Relaxed structures from a DFT study of these cases:
- solid Sn(StBu)4; molecular crystal, 2 formula units per primitive cell
- gaseous Sn(StBu)4; 2 formula units per primitive cell

They can include metastable forms, forms that only their symmetry keeps from distorting, and reference structures, such as a clean host or a free molecule. Many lattices were held, and may come from another functional.

The crystal (SnC16H36S4), relaxed in rev-vdW-DF2 with the lattice free:
{"group": "P-42_1c", "cell": {"a": 11.058, "c": 9.175}, "sites": [["C", "8e", 0.0006, 0.7543, 0.2462], ["C", "8e", 0.0771, 0.6759, 0.1447], ["C", "8e", 0.0797, 0.8345, 0.3424], ["C", "8e", 0.0806, 0.3261, 0.3411], ["H", "8e", 0.0191, 0.6205, 0.0737], ["H", "8e", 0.0222, 0.3847, 0.4084], ["H", "8e", 0.0238, 0.889, 0.4168], ["H", "8e", 0.1036, 0.1365, 0.7222], ["H", "8e", 0.1154, 0.6352, 0.7101], ["H", "8e", 0.1154, 0.3607, 0.7743], ["H", "8e", 0.1365, 0.7316, 0.0757], ["H", "8e", 0.1381, 0.2725, 0.4147], ["H", "8e", 0.1403, 0.7769, 0.4082], ["S", "8e", 0.1102, 0.1526, 0.1393], ["Sn", "2a", 0, 0, 0]]}

A free molecule (16 C, 36 H, 4 S and 1 Sn atoms), relaxed in rev-vdW-DF2:
57
pbc="F F F"
H -0.683 -1.497 2.564
H -1.063 -3.037 1.744
H -1.825 -2.637 3.312
H -4.034 0.119 1.94
H -2.405 0.381 2.622
H -3.543 -0.72 3.44
H -3.427 -3.445 0.843
H -4.634 -2.129 0.867
H -4.163 -2.931 2.389
H 0.127 -2.118 -2.187
H 0.056 -3.502 -1.062
H 0.853 -3.672 -2.654
H 3.824 -1.482 -1.797
H 2.327 -0.89 -2.569
H 3.06 -2.421 -3.112
H 2.218 -4.405 -0.024
H 3.76 -3.541 -0.275
H 3.025 -4.456 -1.618
H -2.089 2.126 -0.634
H -0.9 3.424 -0.927
H -2.5 3.469 -1.724
H -1.814 0.561 -4.055
H -2.578 0.405 -2.449
H -3.066 1.728 -3.538
H 0.129 3.701 -3.257
H -0.197 2.491 -4.529
H -1.479 3.628 -4.034
H 2.646 1.49 0.256
H 1.907 3.114 0.244
H 3.472 2.84 1.065
H 2.024 0.802 3.913
H 2.656 0.104 2.396
H 3.55 1.413 3.211
H 1.08 4.149 2.438
H 1.07 3.179 3.937
H 2.617 3.759 3.263
S -2.22 -0.997 -0.088
S 1.824 -1.574 0.356
S 0.386 1.044 -2.166
S 0.009 1.526 1.898
C -1.485 -2.22 2.348
C -3.192 -0.368 2.454
C -3.79 -2.577 1.413
C 0.683 -2.987 -1.804
C 2.86 -1.789 -2.229
C 2.805 -3.818 -0.746
C -1.68 2.807 -1.396
C -2.208 1.122 -3.195
C -0.632 3.023 -3.669
C 2.481 2.401 0.853
C 2.541 1.034 2.97
C 1.617 3.373 3.002
C -2.668 -1.556 1.645
C 2.031 -2.578 -1.213
C -1.139 2.042 -2.603
C 1.776 2.092 2.172
Sn 0 0 0
